Relaxed structures from a DFT study of Ni on Ga's site at the threading edge (a-type) dislocation in GaN (P63mc)

They can include metastable forms and reference structures, such as a clean host or a free molecule. Learned potentials proposed many of the starting structures, and made any amorphous part.

The defect in the dipole's cell (Ga339N340Ni, net moment 1 μB), relaxed in r2SCAN:
680
Lattice="27.1054 0 -0.0001 1.511 27.6512 -0.0001 0 0 10.3674" pbc="T T T"
Ga 22.859 1.603 -0.001
Ga 26.246 1.751 0
Ga 2.554 1.931 0
Ga 4.121 4.733 0.001
Ga 7.867 4.753 0.001
Ga 19.521 7.013 -0.001
Ga 22.72 7.034 -0.001
Ga 17.973 9.808 0.002
Ga 21.074 9.771 0.003
Ga 24.166 9.848 0.005
Ga 14.911 9.949 0
Ga 27.195 10.044 0.004
Ga 11.896 10.135 0
Ga 19.518 12.542 0.004
Ga 22.58 12.56 0.006
Ga 16.499 12.699 0.001
Ga 25.588 12.764 0.005
Ga 13.504 12.902 -0.001
Ga 1.443 13.059 0.002
Ga 10.528 13.129 -0.001
Ga 4.452 13.269 0.001
Ga 7.515 13.29 0
Ga 21.036 15.253 0.004
Ga 18.058 15.43 0.001
Ga 24.015 15.462 0.007
Ga 26.976 15.77 0.006
Ga 12.085 15.869 0
Ga 2.892 15.977 0.006
Ga 9.049 16.019 0.002
Ga 5.968 16.059 0.003
Ga 19.651 18.112 0.028
Ga 25.315 18.479 0.014
Ga 13.711 18.61 -0.001
Ga 1.261 18.686 0.008
Ga 10.629 18.75 0.001
Ga 4.373 18.798 0.005
Ga 7.507 18.818 0.003
Ga 23.16 21.127 0.013
Ga 26.479 21.334 0.005
Ga 2.643 21.488 0.003
Ga 9.12 21.542 -0.001
Ga 5.888 21.557 0.001
Ga 17.538 23.892 0.002
Ga 24.532 23.91 0.005
Ga 27.939 24.098 0.002
Ga 4.192 24.24 0.001
Ga 7.506 24.282 -0.001
Ga 22.716 26.499 -0.001
Ga 15.943 26.661 -0.001
Ga 26.134 26.662 0.003
Ga 2.439 26.838 0.001
Ga 5.833 26.99 -0.001
N 17.976 9.815 1.947
N 21.078 9.775 1.947
N 24.172 9.854 1.948
N 14.907 9.96 1.948
N 27.211 10.055 1.946
N 11.878 10.15 1.945
N 3.034 10.379 1.926
N 8.943 10.423 1.925
N 5.987 10.653 1.902
N 19.526 12.554 1.939
N 22.576 12.572 1.94
N 16.507 12.713 1.942
N 25.58 12.778 1.944
N 13.511 12.922 1.944
N 1.434 13.072 1.941
N 10.534 13.141 1.939
N 4.436 13.298 1.932
N 7.526 13.319 1.931
N 21.042 15.267 1.923
N 18.059 15.442 1.934
N 24.013 15.477 1.939
N 15.09 15.692 1.942
N 26.966 15.789 1.947
N 12.091 15.885 1.942
N 2.881 15.995 1.944
N 9.059 16.036 1.941
N 5.968 16.073 1.942
N 19.629 18.134 1.929
N 22.451 18.124 1.916
N 16.711 18.446 1.933
N 25.337 18.501 1.95
N 13.697 18.624 1.941
N 1.268 18.698 1.949
N 4.375 18.803 1.948
N 7.509 18.823 1.947
N 10.628 18.759 1.945
N 18.65 21.193 1.866
N 15.524 21.297 1.944
N 19.521 1.534 1.963
N 16.191 1.592 1.964
N 22.857 1.575 1.965
N 12.816 1.748 1.963
N 26.247 1.721 1.965
N 2.558 1.906 1.968
N 9.421 1.924 1.967
N 5.994 2.084 1.974
N 17.88 4.28 1.959
N 21.165 4.264 1.96
N 24.473 4.333 1.961
N 14.584 4.374 1.961
N 0.73 4.492 1.964
N 11.241 4.537 1.964
N 4.167 4.705 1.973
N 7.817 4.727 1.973
N 19.524 7.009 1.954
N 22.734 7.028 1.955
N 16.321 7.076 1.955
N 25.957 7.142 1.956
N 13.119 7.217 1.956
N 2.093 7.36 1.954
N 9.891 7.416 1.954
N 5.211 7.798 1.952
N 6.78 7.809 1.953
N 23.272 21.123 1.964
N 26.515 21.332 1.957
N 12.329 21.446 1.95
N 2.653 21.479 1.957
N 5.89 21.549 1.955
N 9.116 21.536 1.953
N 21.031 23.656 1.977
N 17.52 23.896 1.966
N 24.532 23.875 1.972
N 14.144 24.06 1.957
N 27.941 24.071 1.964
N 4.191 24.218 1.962
N 10.811 24.208 1.959
N 7.505 24.265 1.961
N 19.351 26.469 1.968
N 22.713 26.464 1.97
N 15.94 26.641 1.963
N 26.132 26.627 1.967
N 2.437 26.807 1.965
N 12.555 26.813 1.962
N 5.828 26.963 1.967
N 9.179 26.965 1.966
Ga 17.849 0.679 2.59
Ga 21.192 0.675 2.591
Ga 14.47 0.829 2.591
Ga 24.581 0.818 2.593
Ga 0.885 0.995 2.594
Ga 11.085 1.002 2.592
Ga 4.307 1.167 2.591
Ga 7.68 1.17 2.59
Ga 16.215 3.441 2.591
Ga 19.519 3.382 2.591
Ga 22.831 3.422 2.592
Ga 12.879 3.589 2.591
Ga 26.185 3.561 2.593
Ga 2.482 3.748 2.597
Ga 9.498 3.768 2.596
Ga 5.995 3.964 2.597
Ga 17.907 6.124 2.593
Ga 21.135 6.106 2.593
Ga 14.684 6.219 2.591
Ga 24.375 6.174 2.593
Ga 0.53 6.329 2.592
Ga 11.448 6.38 2.591
Ga 3.819 6.53 2.593
Ga 8.174 6.554 2.593
Ga 19.518 8.847 2.596
Ga 16.4 8.918 2.595
Ga 22.65 8.865 2.597
Ga 25.759 8.978 2.598
Ga 13.324 9.062 2.595
Ga 1.701 9.187 2.599
Ga 10.292 9.25 2.596
Ga 4.611 9.555 2.591
Ga 7.378 9.573 2.59
Ga 17.977 11.647 2.595
Ga 21.057 11.603 2.596
Ga 24.134 11.684 2.598
Ga 14.947 11.806 2.593
Ga 27.152 11.897 2.596
Ga 11.948 12.003 2.592
Ga 3.007 12.2 2.594
Ga 8.974 12.245 2.592
Ga 5.988 12.41 2.593
Ga 19.509 14.369 2.593
Ga 22.577 14.384 2.599
Ga 16.507 14.551 2.59
Ga 25.578 14.609 2.596
Ga 13.53 14.772 2.59
Ga 1.434 14.903 2.596
Ga 10.533 14.974 2.591
Ga 4.444 15.102 2.596
Ga 7.508 15.124 2.594
Ga 21.018 17.053 2.586
Ga 18.092 17.273 2.579
Ga 23.996 17.289 2.597
Ga 15.149 17.54 2.587
Ga 26.921 17.625 2.6
Ga 12.125 17.724 2.589
Ga 2.851 17.818 2.597
Ga 5.949 17.894 2.594
Ga 9.056 17.86 2.592
Ga 22.015 19.84 2.605
Ga 17.044 20.272 2.56
Ga 25 20.31 2.589
Ga 13.883 20.455 2.58
Ga 28.187 20.519 2.59
Ga 4.294 20.63 2.591
Ga 10.701 20.59 2.587
Ga 7.503 20.652 2.59
Ga 19.177 22.911 2.578
Ga 22.864 22.934 2.6
Ga 15.777 23.12 2.578
Ga 26.299 23.153 2.593
Ga 2.552 23.309 2.591
Ga 12.441 23.278 2.584
Ga 5.861 23.382 2.59
Ga 9.146 23.37 2.588
Ga 21.027 25.555 2.587
Ga 17.6 25.723 2.588
Ga 24.461 25.72 2.59
Ga 14.209 25.894 2.588
Ga 27.878 25.906 2.592
Ga 10.839 26.05 2.589
Ga 4.164 26.058 2.591
Ga 7.505 26.108 2.59
Ni 19.715 19.917 2.732
N 17.911 6.128 4.546
N 21.128 6.113 4.546
N 14.708 6.218 4.544
N 24.35 6.18 4.546
N 0.449 6.321 4.542
N 11.533 6.366 4.541
N 3.563 6.489 4.523
N 8.437 6.511 4.522
N 19.516 8.842 4.54
N 16.402 8.907 4.539
N 22.645 8.86 4.54
N 13.341 9.045 4.537
N 25.744 8.966 4.538
N 1.664 9.166 4.534
N 10.333 9.226 4.533
N 4.539 9.54 4.503
N 7.454 9.557 4.503
N 17.968 11.631 4.534
N 21.057 11.591 4.535
N 24.144 11.668 4.536
N 14.94 11.786 4.535
N 27.16 11.879 4.536
N 11.944 11.982 4.536
N 3.004 12.194 4.526
N 8.98 12.238 4.525
N 5.989 12.374 4.513
N 19.502 14.345 4.525
N 22.594 14.36 4.529
N 16.498 14.53 4.529
N 25.594 14.592 4.534
N 13.521 14.751 4.535
N 1.444 14.891 4.535
N 10.525 14.962 4.533
N 4.452 15.085 4.531
N 7.501 15.107 4.53
N 21.057 16.999 4.504
N 18.098 17.247 4.513
N 24.003 17.277 4.523
N 15.159 17.522 4.532
N 26.919 17.612 4.542
N 12.127 17.712 4.537
N 2.852 17.809 4.54
N 5.947 17.888 4.538
N 9.052 17.851 4.538
N 17.147 20.257 4.533
N 24.931 20.306 4.546
N 13.914 20.454 4.541
N 28.168 20.522 4.549
N 4.288 20.636 4.547
N 10.708 20.592 4.544
N 7.502 20.657 4.545
N 15.789 23.132 4.549
N 12.443 23.293 4.55
N 17.846 0.701 4.557
N 21.195 0.7 4.558
N 24.583 0.85 4.556
N 14.471 0.852 4.555
N 0.885 1.026 4.558
N 11.085 1.027 4.556
N 4.312 1.201 4.562
N 7.675 1.202 4.561
N 19.519 3.398 4.552
N 22.829 3.442 4.553
N 16.216 3.456 4.552
N 12.887 3.604 4.553
N 26.177 3.582 4.554
N 2.47 3.763 4.561
N 9.512 3.78 4.561
N 5.995 4.025 4.573
N 20.305 19.837 4.567
N 21.878 19.853 4.564
N 19.217 22.941 4.558
N 22.854 22.956 4.571
N 26.289 23.17 4.561
N 2.549 23.329 4.555
N 5.86 23.4 4.552
N 9.145 23.386 4.55
N 21.032 25.583 4.565
N 17.606 25.743 4.557
N 24.463 25.754 4.558
N 14.21 25.919 4.553
N 27.878 25.937 4.557
N 4.167 26.088 4.557
N 7.505 26.131 4.555
N 10.834 26.076 4.555
Ga 4.885 7.715 5.087
Ga 7.111 7.732 5.088
Ga 16.187 1.615 5.181
Ga 19.519 1.556 5.182
Ga 22.859 1.603 5.183
Ga 12.819 1.769 5.182
Ga 26.246 1.751 5.184
Ga 2.554 1.932 5.183
Ga 9.427 1.945 5.182
Ga 5.995 2.119 5.18
Ga 17.88 4.294 5.181
Ga 21.162 4.28 5.182
Ga 14.59 4.387 5.179
Ga 24.466 4.352 5.181
Ga 0.711 4.506 5.179
Ga 11.262 4.546 5.177
Ga 4.122 4.733 5.185
Ga 7.867 4.753 5.185
Ga 19.521 7.013 5.183
Ga 22.72 7.033 5.183
Ga 16.333 7.077 5.181
Ga 25.912 7.143 5.181
Ga 13.166 7.213 5.178
Ga 1.947 7.351 5.181
Ga 10.042 7.404 5.18
Ga 17.973 9.807 5.186
Ga 21.074 9.77 5.187
Ga 24.167 9.846 5.189
Ga 14.911 9.949 5.184
Ga 27.196 10.043 5.187
Ga 11.896 10.135 5.184
Ga 3.013 10.376 5.181
Ga 8.969 10.419 5.179
Ga 5.99 10.577 5.168
Ga 19.519 12.541 5.188
Ga 22.582 12.557 5.191
Ga 16.498 12.698 5.184
Ga 25.591 12.761 5.188
Ga 13.504 12.903 5.183
Ga 1.444 13.059 5.186
Ga 10.529 13.129 5.183
Ga 4.452 13.269 5.185
Ga 7.515 13.29 5.184
Ga 21.042 15.244 5.193
Ga 18.057 15.427 5.183
Ga 24.023 15.455 5.192
Ga 15.085 15.671 5.181
Ga 26.979 15.769 5.19
Ga 12.085 15.869 5.184
Ga 2.894 15.976 5.189
Ga 9.049 16.019 5.186
Ga 5.969 16.059 5.186
Ga 19.665 18.08 5.183
Ga 22.435 18.081 5.209
Ga 16.749 18.423 5.179
Ga 25.327 18.479 5.198
Ga 13.712 18.61 5.182
Ga 1.267 18.686 5.192
Ga 10.63 18.75 5.185
Ga 4.375 18.798 5.188
Ga 7.508 18.818 5.186
Ga 18.869 21.11 5.167
Ga 23.235 21.142 5.2
Ga 15.588 21.288 5.172
Ga 26.494 21.333 5.186
Ga 12.348 21.448 5.179
Ga 2.648 21.488 5.185
Ga 9.121 21.541 5.182
Ga 5.89 21.557 5.184
Ga 21.029 23.704 5.191
Ga 17.532 23.896 5.18
Ga 24.537 23.918 5.193
Ga 14.15 24.076 5.179
Ga 27.942 24.1 5.187
Ga 4.194 24.241 5.184
Ga 10.812 24.225 5.181
Ga 7.506 24.282 5.183
Ga 19.344 26.496 5.181
Ga 22.716 26.498 5.183
Ga 15.942 26.662 5.183
Ga 26.135 26.664 5.186
Ga 2.439 26.839 5.185
Ga 12.556 26.837 5.182
Ga 5.833 26.99 5.183
Ga 9.177 26.989 5.182
N 19.521 1.534 7.147
N 16.191 1.59 7.147
N 22.857 1.575 7.149
N 12.817 1.747 7.147
N 26.249 1.724 7.148
N 17.88 4.28 7.143
N 21.164 4.264 7.143
N 24.473 4.334 7.145
N 14.585 4.373 7.144
N 0.73 4.493 7.148
N 11.241 4.537 7.147
N 19.524 7.009 7.138
N 22.734 7.029 7.139
N 16.321 7.076 7.138
N 25.956 7.142 7.14
N 13.119 7.216 7.139
N 2.093 7.36 7.138
N 9.892 7.416 7.137
N 5.212 7.797 7.136
N 6.78 7.809 7.137
N 17.977 9.816 7.131
N 21.078 9.777 7.131
N 24.172 9.855 7.132
N 14.906 9.959 7.131
N 11.878 10.15 7.129
N 27.212 10.053 7.13
N 3.035 10.378 7.11
N 8.943 10.422 7.109
N 5.988 10.653 7.086
N 19.527 12.558 7.123
N 22.575 12.577 7.125
N 16.505 12.708 7.125
N 25.583 12.774 7.128
N 13.51 12.921 7.128
N 1.435 13.07 7.125
N 10.533 13.141 7.122
N 4.437 13.297 7.116
N 7.526 13.318 7.115
N 21.039 15.287 7.112
N 18.051 15.431 7.116
N 24.024 15.469 7.123
N 15.087 15.689 7.125
N 26.972 15.785 7.131
N 12.09 15.885 7.126
N 2.884 15.993 7.127
N 9.059 16.035 7.125
N 5.969 16.072 7.126
N 19.579 18.101 7.093
N 22.488 18.118 7.112
N 16.701 18.442 7.117
N 25.359 18.501 7.135
N 13.69 18.625 7.124
N 1.281 18.698 7.133
N 4.38 18.803 7.132
N 7.51 18.823 7.131
N 10.626 18.76 7.129
N 18.6 21.154 7.097
N 23.466 21.178 7.125
N 15.5 21.302 7.124
N 26.571 21.34 7.139
N 12.321 21.448 7.133
N 2.671 21.482 7.139
N 9.115 21.537 7.136
N 5.896 21.55 7.138
N 17.517 23.887 7.144
N 14.14 24.062 7.141
N 27.95 24.079 7.147
N 4.195 24.221 7.146
N 10.81 24.21 7.142
N 7.506 24.267 7.144
N 15.941 26.638 7.147
N 26.137 26.635 7.15
N 2.439 26.811 7.149
N 12.555 26.814 7.146
N 9.18 26.966 7.149
N 2.559 1.907 7.151
N 9.421 1.925 7.15
N 5.994 2.085 7.157
N 4.167 4.706 7.156
N 7.817 4.727 7.157
N 21.036 23.645 7.163
N 24.552 23.9 7.156
N 19.351 26.465 7.152
N 22.714 26.465 7.153
N 5.829 26.965 7.15
Ga 19.915 19.926 7.668
Ga 22.144 19.947 7.676
Ga 17.849 0.676 7.774
Ga 21.191 0.675 7.774
Ga 14.471 0.827 7.775
Ga 24.583 0.823 7.777
Ga 0.887 0.998 7.778
Ga 11.085 1.003 7.776
Ga 4.307 1.168 7.775
Ga 7.681 1.171 7.774
Ga 16.215 3.44 7.775
Ga 19.519 3.382 7.775
Ga 22.83 3.423 7.776
Ga 12.88 3.589 7.775
Ga 26.185 3.563 7.777
Ga 2.483 3.748 7.781
Ga 9.498 3.769 7.779
Ga 5.995 3.965 7.781
Ga 17.907 6.123 7.776
Ga 21.134 6.107 7.777
Ga 14.684 6.218 7.775
Ga 24.374 6.175 7.777
Ga 0.53 6.33 7.776
Ga 11.448 6.379 7.774
Ga 3.819 6.531 7.777
Ga 8.175 6.554 7.777
Ga 19.519 8.847 7.779
Ga 16.4 8.918 7.779
Ga 22.65 8.866 7.781
Ga 25.759 8.978 7.782
Ga 13.323 9.061 7.779
Ga 1.702 9.186 7.782
Ga 10.292 9.249 7.78
Ga 4.611 9.555 7.775
Ga 7.378 9.572 7.774
Ga 17.978 11.648 7.779
Ga 21.057 11.604 7.78
Ga 24.133 11.686 7.782
Ga 14.946 11.803 7.777
Ga 27.153 11.895 7.78
Ga 11.947 12.002 7.776
Ga 3.008 12.199 7.778
Ga 8.974 12.244 7.776
Ga 5.988 12.409 7.777
Ga 19.51 14.374 7.778
Ga 22.576 14.392 7.781
Ga 16.502 14.542 7.775
Ga 25.584 14.603 7.781
Ga 13.528 14.77 7.774
Ga 1.437 14.9 7.78
Ga 10.532 14.973 7.775
Ga 4.446 15.101 7.78
Ga 7.508 15.123 7.778
Ga 21.032 17.082 7.774
Ga 18.062 17.249 7.775
Ga 24.016 17.282 7.785
Ga 15.138 17.537 7.77
Ga 26.934 17.62 7.783
Ga 12.121 17.723 7.773
Ga 2.859 17.815 7.781
Ga 5.952 17.893 7.778
Ga 9.055 17.859 7.776
Ga 16.992 20.265 7.762
Ga 25.075 20.315 7.79
Ga 13.868 20.457 7.766
Ga 28.215 20.52 7.777
Ga 4.303 20.63 7.775
Ga 10.697 20.59 7.771
Ga 7.505 20.652 7.774
Ga 19.163 22.915 7.765
Ga 22.899 22.934 7.78
Ga 15.769 23.12 7.763
Ga 26.31 23.157 7.773
Ga 2.557 23.311 7.774
Ga 12.438 23.279 7.768
Ga 5.863 23.383 7.774
Ga 9.146 23.371 7.772
Ga 21.03 25.55 7.771
Ga 17.6 25.718 7.772
Ga 24.468 25.732 7.777
Ga 14.208 25.895 7.772
Ga 27.881 25.91 7.777
Ga 4.165 26.06 7.775
Ga 7.506 26.109 7.774
Ga 10.838 26.051 7.773
N 17.845 0.702 9.741
N 21.195 0.701 9.742
N 24.582 0.849 9.741
N 14.471 0.852 9.738
N 0.885 1.026 9.742
N 11.085 1.027 9.74
N 4.311 1.201 9.746
N 7.675 1.202 9.745
N 19.519 3.398 9.736
N 22.829 3.442 9.737
N 16.216 3.457 9.736
N 12.887 3.603 9.736
N 26.177 3.582 9.738
N 2.47 3.763 9.745
N 9.512 3.779 9.744
N 17.911 6.128 9.729
N 21.128 6.113 9.73
N 14.708 6.218 9.728
N 24.35 6.18 9.729
N 0.449 6.321 9.726
N 11.533 6.366 9.725
N 3.562 6.489 9.706
N 8.437 6.511 9.706
N 19.516 8.842 9.724
N 16.402 8.907 9.722
N 22.644 8.861 9.724
N 13.341 9.045 9.721
N 25.743 8.967 9.722
N 1.663 9.166 9.718
N 10.333 9.226 9.717
N 4.539 9.54 9.687
N 7.454 9.557 9.687
N 17.968 11.631 9.718
N 21.057 11.591 9.719
N 24.142 11.67 9.72
N 14.94 11.786 9.719
N 27.158 11.881 9.721
N 11.944 11.982 9.72
N 3.003 12.194 9.71
N 8.979 12.238 9.708
N 5.989 12.374 9.697
N 19.499 14.345 9.708
N 22.589 14.365 9.711
N 16.498 14.531 9.714
N 25.589 14.596 9.72
N 13.52 14.75 9.719
N 1.441 14.892 9.719
N 10.525 14.962 9.717
N 4.451 15.086 9.715
N 7.5 15.107 9.714
N 21.03 17.01 9.686
N 18.096 17.25 9.704
N 23.984 17.285 9.714
N 15.155 17.52 9.715
N 26.911 17.614 9.726
N 12.125 17.712 9.721
N 2.849 17.809 9.725
N 5.946 17.888 9.723
N 9.05 17.851 9.722
N 20.243 19.851 9.698
N 21.803 19.862 9.723
N 17.145 20.251 9.715
N 13.915 20.454 9.727
N 28.161 20.523 9.738
N 4.285 20.636 9.732
N 10.707 20.592 9.728
N 7.501 20.657 9.73
N 19.221 22.949 9.728
N 15.791 23.131 9.733
N 26.287 23.169 9.742
N 2.548 23.329 9.739
N 12.444 23.293 9.733
N 5.859 23.399 9.736
N 9.145 23.386 9.734
N 21.032 25.588 9.747
N 17.606 25.741 9.74
N 24.462 25.752 9.745
N 14.21 25.918 9.737
N 27.878 25.936 9.742
N 4.167 26.088 9.741
N 7.504 26.131 9.739
N 10.834 26.076 9.739
N 5.995 4.024 9.757
N 24.907 20.308 9.751
N 22.849 22.954 9.752
Ga 4.885 7.715 10.271
Ga 7.111 7.732 10.271
Ga 16.187 1.615 10.365
Ga 19.519 1.556 10.366
Ga 12.819 1.769 10.365
Ga 9.427 1.945 10.366
Ga 5.995 2.118 10.364
Ga 17.88 4.294 10.365
Ga 21.162 4.28 10.366
Ga 14.59 4.387 10.363
Ga 24.466 4.352 10.365
Ga 0.71 4.506 10.363
Ga 11.262 4.546 10.361
Ga 16.332 7.077 10.365
Ga 25.912 7.144 10.365
Ga 13.166 7.213 10.362
Ga 1.946 7.351 10.365
Ga 10.042 7.404 10.363
Ga 3.013 10.377 10.365
Ga 8.969 10.419 10.363
Ga 5.99 10.577 10.352
Ga 15.085 15.671 10.365
Ga 22.404 18.109 10.364
Ga 16.743 18.422 10.364
Ga 18.881 21.111 10.357
Ga 15.595 21.287 10.359
Ga 12.349 21.448 10.364
Ga 21.024 23.709 10.365
Ga 14.152 24.075 10.363
Ga 10.812 24.225 10.365
Ga 19.343 26.497 10.364
Ga 12.556 26.836 10.366
Ga 9.176 26.989 10.365
